Relaxed structures from a DFT study of the reaction Si-H* + SiHCl3 → Si-Cl* + SiH2Cl2 (ligand's swap with surface hydrogen) on Si(100)-(2×1), with one H on each dimer atom

They can include metastable forms, forms that only their symmetry keeps from distorting, and reference structures, such as a clean host or a free molecule. Many lattices were held, and may come from another functional. Learned potentials proposed many of the starting structures, and made any amorphous part.

A slab (3 Cl, 25 H and 57 Si atoms), relaxed in r2SCAN+rVV10 with the first 32 atoms held:
85
Lattice="10.8715 0 0 0 10.8715 0 0 0 27.5" pbc="T T F"
H 0.806 0.806 6.006
H 6.239 0.804 6
H 1.912 1.912 6.006
H 7.35 1.914 6
H 3.524 3.524 6.006
H 8.957 3.522 6
H 4.63 4.63 6.006
H 10.068 4.632 6
H 0.804 6.239 6
H 6.242 6.242 6.006
H 7.348 7.348 6.006
H 1.914 7.35 6
H 3.522 8.957 6
H 8.959 8.959 6.006
H 4.632 10.068 6
H 10.066 10.066 6.006
Si 0 0 6.928
Si 5.436 0 6.928
Si 2.718 2.718 6.928
Si 8.154 2.718 6.928
Si 0 5.436 6.928
Si 5.436 5.436 6.928
Si 2.718 8.154 6.928
Si 8.154 8.154 6.928
Si 4.077 1.359 8.287
Si 9.513 1.359 8.287
Si 1.359 4.077 8.287
Si 6.795 4.077 8.287
Si 4.077 6.795 8.287
Si 9.513 6.795 8.287
Si 1.359 9.513 8.287
Si 6.795 9.513 8.287
Si 8.13 0.024 9.643
Si 5.459 2.695 9.642
Si 10.848 2.741 9.642
Si 8.178 5.411 9.641
Si 2.695 5.46 9.642
Si 0.024 8.131 9.642
Si 5.412 8.177 9.642
Si 2.741 10.848 9.641
Si 1.36 1.359 10.914
Si 4.077 4.077 10.914
Si 6.794 6.792 10.911
Si 9.513 9.513 10.915
Si 6.794 1.36 11.082
Si 9.512 4.077 11.081
Si 1.359 6.796 11.083
Si 4.074 9.512 11.081
Si 0.001 0.001 12.23
Si 2.719 2.719 12.227
Si 5.435 5.437 12.229
Si 8.152 8.15 12.222
Si 5.432 0.002 12.48
Si 8.153 2.72 12.483
Si 0 5.437 12.481
Si 2.717 8.156 12.486
Si 9.591 1.285 13.721
Si 3.997 1.437 13.722
Si 1.436 4.001 13.718
Si 6.717 4.156 13.722
Si 4.154 6.719 13.723
Si 9.434 6.873 13.718
Si 6.868 9.432 13.709
Si 1.279 9.592 13.727
Si 2.208 0.512 14.943
Si 0.505 2.218 14.942
Si 4.928 3.226 14.94
Si 3.225 4.928 14.938
Si 7.646 5.945 14.94
Si 5.944 7.648 14.939
Si 10.359 8.66 14.94
Si 8.656 10.361 14.921
H 2.596 0.136 16.335
H 0.128 2.615 16.33
H 5.306 2.848 16.334
H 2.846 5.305 16.332
H 8.025 5.567 16.334
H 5.569 8.031 16.333
H 10.728 8.272 16.333
H 8.247 10.741 16.301
Cl 0.005 0.039 18.285
Cl 8.124 1.88 18.534
Cl 7.991 9.471 19.058
Si 9.119 0.273 19.275
H 9.391 0.49 20.699

A slab (3 Cl, 25 H and 57 Si atoms), relaxed in r2SCAN+rVV10 with the first 32 atoms held:
85
Lattice="10.8715 0 0 0 10.8715 0 0 0 27.5" pbc="T T F"
H 0.806 0.806 6.006
H 6.239 0.804 6
H 1.912 1.912 6.006
H 7.35 1.914 6
H 3.524 3.524 6.006
H 8.957 3.522 6
H 4.63 4.63 6.006
H 10.068 4.632 6
H 0.804 6.239 6
H 6.242 6.242 6.006
H 7.348 7.348 6.006
H 1.914 7.35 6
H 3.522 8.957 6
H 8.959 8.959 6.006
H 4.632 10.068 6
H 10.066 10.066 6.006
Si 0 0 6.928
Si 5.436 0 6.928
Si 2.718 2.718 6.928
Si 8.154 2.718 6.928
Si 0 5.436 6.928
Si 5.436 5.436 6.928
Si 2.718 8.154 6.928
Si 8.154 8.154 6.928
Si 4.077 1.359 8.287
Si 9.513 1.359 8.287
Si 1.359 4.077 8.287
Si 6.795 4.077 8.287
Si 4.077 6.795 8.287
Si 9.513 6.795 8.287
Si 1.359 9.513 8.287
Si 6.795 9.513 8.287
Si 8.13 0.023 9.641
Si 5.458 2.694 9.641
Si 10.848 2.743 9.642
Si 8.176 5.416 9.642
Si 2.693 5.46 9.641
Si 0.024 8.129 9.642
Si 5.413 8.178 9.643
Si 2.742 10.849 9.641
Si 1.363 1.362 10.912
Si 4.075 4.077 10.912
Si 6.796 6.798 10.917
Si 9.513 9.511 10.911
Si 6.793 1.357 11.079
Si 9.513 4.082 11.08
Si 1.36 6.794 11.084
Si 4.075 9.512 11.082
Si 2.719 2.719 12.231
Si 5.433 5.435 12.223
Si 8.16 8.154 12.235
Si 0.007 10.866 12.219
Si 5.43 0.002 12.483
Si 8.15 2.722 12.471
Si 0.002 5.436 12.486
Si 2.72 8.152 12.484
Si 9.6 1.296 13.695
Si 3.998 1.438 13.726
Si 1.438 3.998 13.725
Si 6.712 4.15 13.709
Si 4.156 6.714 13.721
Si 9.439 6.87 13.73
Si 6.861 9.431 13.723
Si 1.284 9.59 13.721
Si 2.209 0.507 14.943
Si 0.506 2.209 14.942
Si 4.933 3.224 14.944
Si 3.229 4.926 14.943
Si 7.649 5.925 14.933
Si 5.947 7.632 14.944
Si 10.371 8.663 14.946
Si 8.669 10.376 14.896
H 2.588 0.128 16.334
H 0.112 2.584 16.33
H 5.317 2.851 16.335
H 2.853 5.309 16.336
H 8.027 5.51 16.313
H 5.557 8.01 16.336
H 10.738 8.32 16.35
Cl 8.133 0.15 16.81
H 8.193 7.954 17.145
Si 7.904 8.024 18.588
H 6.838 8.976 18.931
Cl 7.314 6.164 19.193
Cl 9.621 8.547 19.553

A slab (3 Cl, 25 H and 57 Si atoms), relaxed in r2SCAN+rVV10 with the first 32 atoms held:
85
Lattice="10.8715 0 0 0 10.8715 0 0 0 27.5" pbc="T T F"
H 0.806 0.806 6.005
H 6.239 0.804 6
H 1.912 1.912 6.005
H 7.35 1.914 6
H 3.524 3.524 6.005
H 8.957 3.522 6
H 4.63 4.63 6.005
H 10.068 4.632 6
H 0.804 6.239 6
H 6.242 6.242 6.005
H 7.348 7.348 6.005
H 1.914 7.35 6
H 3.522 8.957 6
H 8.959 8.959 6.005
H 4.632 10.068 6
H 10.066 10.066 6.005
Si 0 0 6.928
Si 5.436 0 6.928
Si 2.718 2.718 6.928
Si 8.154 2.718 6.928
Si 0 5.436 6.928
Si 5.436 5.436 6.928
Si 2.718 8.154 6.928
Si 8.154 8.154 6.928
Si 4.077 1.359 8.287
Si 9.513 1.359 8.287
Si 1.359 4.077 8.287
Si 6.795 4.077 8.287
Si 4.077 6.795 8.287
Si 9.513 6.795 8.287
Si 1.359 9.513 8.287
Si 6.795 9.513 8.287
Si 8.13 0.023 9.643
Si 5.459 2.694 9.643
Si 10.848 2.741 9.641
Si 8.177 5.412 9.641
Si 2.695 5.458 9.642
Si 0.023 8.13 9.642
Si 5.413 8.178 9.641
Si 2.743 10.849 9.641
Si 1.36 1.36 10.911
Si 4.076 4.075 10.915
Si 6.795 6.795 10.912
Si 9.512 9.512 10.915
Si 6.795 1.359 11.084
Si 9.51 4.075 11.079
Si 1.359 6.794 11.081
Si 4.08 9.516 11.08
Si 0.001 0.002 12.224
Si 2.717 2.716 12.23
Si 5.437 5.437 12.225
Si 8.153 8.152 12.229
Si 5.438 0.002 12.488
Si 8.154 2.718 12.485
Si 10.868 5.431 12.478
Si 2.721 8.157 12.475
Si 9.594 1.282 13.72
Si 3.998 1.437 13.727
Si 1.43 3.998 13.718
Si 6.718 4.158 13.721
Si 4.155 6.723 13.711
Si 9.434 6.865 13.718
Si 6.873 9.434 13.726
Si 1.288 9.591 13.71
Si 2.209 0.503 14.941
Si 0.508 2.208 14.945
Si 4.913 3.247 14.925
Si 3.213 4.943 14.926
Si 7.645 5.944 14.945
Si 5.94 7.645 14.941
Si 10.38 8.649 14.926
Si 8.684 10.348 14.924
H 2.583 0.112 16.332
H 0.129 2.586 16.338
H 5.27 2.917 16.332
H 2.843 5.317 16.323
H 8.023 5.565 16.338
H 5.55 8.019 16.332
H 10.754 8.278 16.322
H 8.351 10.707 16.331
H 5.775 0.345 16.509
Si 6.035 0.61 17.931
Cl 7.46 2.045 18.136
Cl 4.321 1.233 18.822
Cl 6.676 9.776 18.825

A slab (3 Cl, 25 H and 57 Si atoms), relaxed in r2SCAN+rVV10 with the first 32 atoms held:
85
Lattice="10.8715 0 0 0 10.8715 0 0 0 27.5" pbc="T T F"
H 0.806 0.806 6.005
H 6.239 0.804 6
H 1.912 1.912 6.005
H 7.35 1.914 6
H 3.524 3.524 6.005
H 8.957 3.522 6
H 4.63 4.63 6.005
H 10.068 4.632 6
H 0.804 6.239 6
H 6.242 6.242 6.005
H 7.348 7.348 6.005
H 1.914 7.35 6
H 3.522 8.957 6
H 8.959 8.959 6.005
H 4.632 10.068 6
H 10.066 10.066 6.005
Si 0 0 6.928
Si 5.436 0 6.928
Si 2.718 2.718 6.928
Si 8.154 2.718 6.928
Si 0 5.436 6.928
Si 5.436 5.436 6.928
Si 2.718 8.154 6.928
Si 8.154 8.154 6.928
Si 4.077 1.359 8.287
Si 9.513 1.359 8.287
Si 1.359 4.077 8.287
Si 6.795 4.077 8.287
Si 4.077 6.795 8.287
Si 9.513 6.795 8.287
Si 1.359 9.513 8.287
Si 6.795 9.513 8.287
Si 8.129 0.024 9.643
Si 5.459 2.694 9.642
Si 10.848 2.741 9.641
Si 8.177 5.412 9.64
Si 2.695 5.458 9.642
Si 0.023 8.13 9.642
Si 5.413 8.178 9.641
Si 2.742 10.849 9.641
Si 1.361 1.36 10.911
Si 4.077 4.075 10.915
Si 6.795 6.795 10.911
Si 9.511 9.513 10.914
Si 6.794 1.358 11.084
Si 9.508 4.073 11.079
Si 1.36 6.795 11.08
Si 4.081 9.517 11.08
Si 0 0.003 12.224
Si 2.719 2.715 12.229
Si 5.438 5.436 12.226
Si 8.15 8.153 12.227
Si 5.436 0.002 12.49
Si 8.151 2.717 12.486
Si 10.868 5.432 12.473
Si 2.722 8.158 12.474
Si 9.592 1.282 13.721
Si 4 1.438 13.732
Si 1.43 4 13.712
Si 6.715 4.155 13.724
Si 4.155 6.724 13.711
Si 9.435 6.865 13.712
Si 6.872 9.434 13.727
Si 1.287 9.591 13.709
Si 2.205 0.506 14.938
Si 0.507 2.213 14.938
Si 4.91 3.247 14.936
Si 3.211 4.944 14.922
Si 7.648 5.942 14.938
Si 5.943 7.641 14.94
Si 10.378 8.649 14.921
Si 8.681 10.346 14.924
H 2.566 0.122 16.335
H 0.138 2.593 16.333
H 5.254 2.915 16.345
H 2.836 5.321 16.317
H 8.03 5.57 16.333
H 5.561 8.004 16.336
H 10.753 8.277 16.318
H 8.344 10.691 16.33
Cl 5.555 0.158 17.496
Cl 7.93 2.496 17.687
Si 6.903 1.073 18.71
Cl 8.202 10.563 19.435
H 6.189 1.706 19.823

A slab (3 Cl, 25 H and 57 Si atoms), relaxed in r2SCAN+rVV10 with the first 32 atoms held:
85
Lattice="10.8715 0 0 0 10.8715 0 0 0 27.5" pbc="T T F"
H 0.806 0.806 6.005
H 6.239 0.804 6
H 1.912 1.912 6.005
H 7.35 1.914 6
H 3.524 3.524 6.005
H 8.957 3.522 6
H 4.63 4.63 6.005
H 10.068 4.632 6
H 0.804 6.239 6
H 6.242 6.242 6.005
H 7.348 7.348 6.005
H 1.914 7.35 6
H 3.522 8.957 6
H 8.959 8.959 6.005
H 4.632 10.068 6
H 10.066 10.066 6.005
Si 0 0 6.928
Si 5.436 0 6.928
Si 2.718 2.718 6.928
Si 8.154 2.718 6.928
Si 0 5.436 6.928
Si 5.436 5.436 6.928
Si 2.718 8.154 6.928
Si 8.154 8.154 6.928
Si 4.077 1.359 8.287
Si 9.513 1.359 8.287
Si 1.359 4.077 8.287
Si 6.795 4.077 8.287
Si 4.077 6.795 8.287
Si 9.513 6.795 8.287
Si 1.359 9.513 8.287
Si 6.795 9.513 8.287
Si 8.13 0.023 9.642
Si 5.459 2.695 9.642
Si 10.848 2.742 9.642
Si 8.178 5.412 9.641
Si 2.694 5.459 9.642
Si 0.024 8.13 9.642
Si 5.413 8.177 9.642
Si 2.742 10.848 9.64
Si 1.362 1.36 10.911
Si 4.077 4.077 10.914
Si 6.795 6.793 10.912
Si 9.512 9.512 10.913
Si 6.795 1.36 11.082
Si 9.513 4.078 11.081
Si 1.359 6.795 11.083
Si 4.076 9.512 11.081
Si 0.003 0.001 12.222
Si 2.718 2.718 12.228
Si 5.436 5.436 12.228
Si 8.153 8.151 12.226
Si 5.434 0.001 12.481
Si 8.153 2.721 12.481
Si -0.001 5.437 12.485
Si 2.717 8.154 12.483
Si 9.594 1.284 13.71
Si 3.999 1.436 13.721
Si 1.436 3.999 13.722
Si 6.718 4.156 13.722
Si 4.155 6.717 13.721
Si 9.434 6.875 13.723
Si 6.87 9.434 13.715
Si 1.28 9.592 13.717
Si 2.209 0.507 14.939
Si 0.505 2.21 14.939
Si 4.931 3.223 14.941
Si 3.227 4.927 14.94
Si 7.644 5.947 14.942
Si 5.94 7.649 14.941
Si 10.365 8.666 14.939
Si 8.661 10.369 14.921
H 2.59 0.128 16.332
H 0.124 2.59 16.331
H 5.31 2.844 16.335
H 2.85 5.305 16.334
H 8.02 5.566 16.337
H 5.552 8.027 16.332
H 10.759 8.284 16.325
H 8.257 10.781 16.294
Cl 8.215 8.363 18.348
Cl 10.511 10.766 18.484
Cl 7.315 0.614 19.033
Si 8.765 10.087 19.27
H 8.955 9.824 20.7

A slab (3 Cl, 25 H and 57 Si atoms), relaxed in r2SCAN+rVV10 with the first 32 atoms held:
85
Lattice="10.8715 0 0 0 10.8715 0 0 0 27.5" pbc="T T F"
H 0.806 0.806 6.006
H 6.239 0.804 6
H 1.912 1.912 6.006
H 7.35 1.914 6
H 3.524 3.524 6.006
H 8.957 3.522 6
H 4.63 4.63 6.006
H 10.068 4.632 6
H 0.804 6.239 6
H 6.242 6.242 6.006
H 7.348 7.348 6.006
H 1.914 7.35 6
H 3.522 8.957 6
H 8.959 8.959 6.006
H 4.632 10.068 6
H 10.066 10.066 6.006
Si 0 0 6.928
Si 5.436 0 6.928
Si 2.718 2.718 6.928
Si 8.154 2.718 6.928
Si 0 5.436 6.928
Si 5.436 5.436 6.928
Si 2.718 8.154 6.928
Si 8.154 8.154 6.928
Si 4.077 1.359 8.287
Si 9.513 1.359 8.287
Si 1.359 4.077 8.287
Si 6.795 4.077 8.287
Si 4.077 6.795 8.287
Si 9.513 6.795 8.287
Si 1.359 9.513 8.287
Si 6.795 9.513 8.287
Si 8.13 0.024 9.643
Si 5.459 2.694 9.643
Si 10.848 2.741 9.641
Si 8.177 5.413 9.641
Si 2.695 5.459 9.642
Si 0.023 8.13 9.642
Si 5.413 8.179 9.641
Si 2.742 10.849 9.641
Si 1.361 1.36 10.912
Si 4.077 4.076 10.915
Si 6.795 6.796 10.912
Si 9.512 9.513 10.915
Si 6.795 1.359 11.083
Si 9.51 4.075 11.08
Si 1.359 6.794 11.082
Si 4.079 9.516 11.08
Si 0.001 0.002 12.225
Si 2.717 2.717 12.23
Si 5.437 5.437 12.225
Si 8.153 8.153 12.23
Si 5.437 0.002 12.487
Si 8.153 2.718 12.485
Si 10.868 5.432 12.478
Si 2.721 8.157 12.476
Si 9.594 1.282 13.721
Si 3.998 1.437 13.727
Si 1.43 3.999 13.719
Si 6.718 4.158 13.721
Si 4.156 6.723 13.711
Si 9.435 6.867 13.718
Si 6.872 9.435 13.726
Si 1.287 9.591 13.712
Si 2.208 0.504 14.941
Si 0.508 2.21 14.945
Si 4.914 3.246 14.927
Si 3.214 4.943 14.927
Si 7.645 5.944 14.944
Si 5.94 7.645 14.94
Si 10.377 8.651 14.928
Si 8.681 10.351 14.927
H 2.582 0.113 16.331
H 0.129 2.587 16.338
H 5.272 2.909 16.333
H 2.844 5.318 16.324
H 8.022 5.565 16.337
H 5.548 8.017 16.331
H 10.752 8.28 16.324
H 8.342 10.711 16.332
H 5.73 0.31 16.533
Si 5.975 0.546 17.962
Cl 7.395 1.978 18.209
Cl 6.607 9.694 18.829
Cl 4.254 1.152 18.851
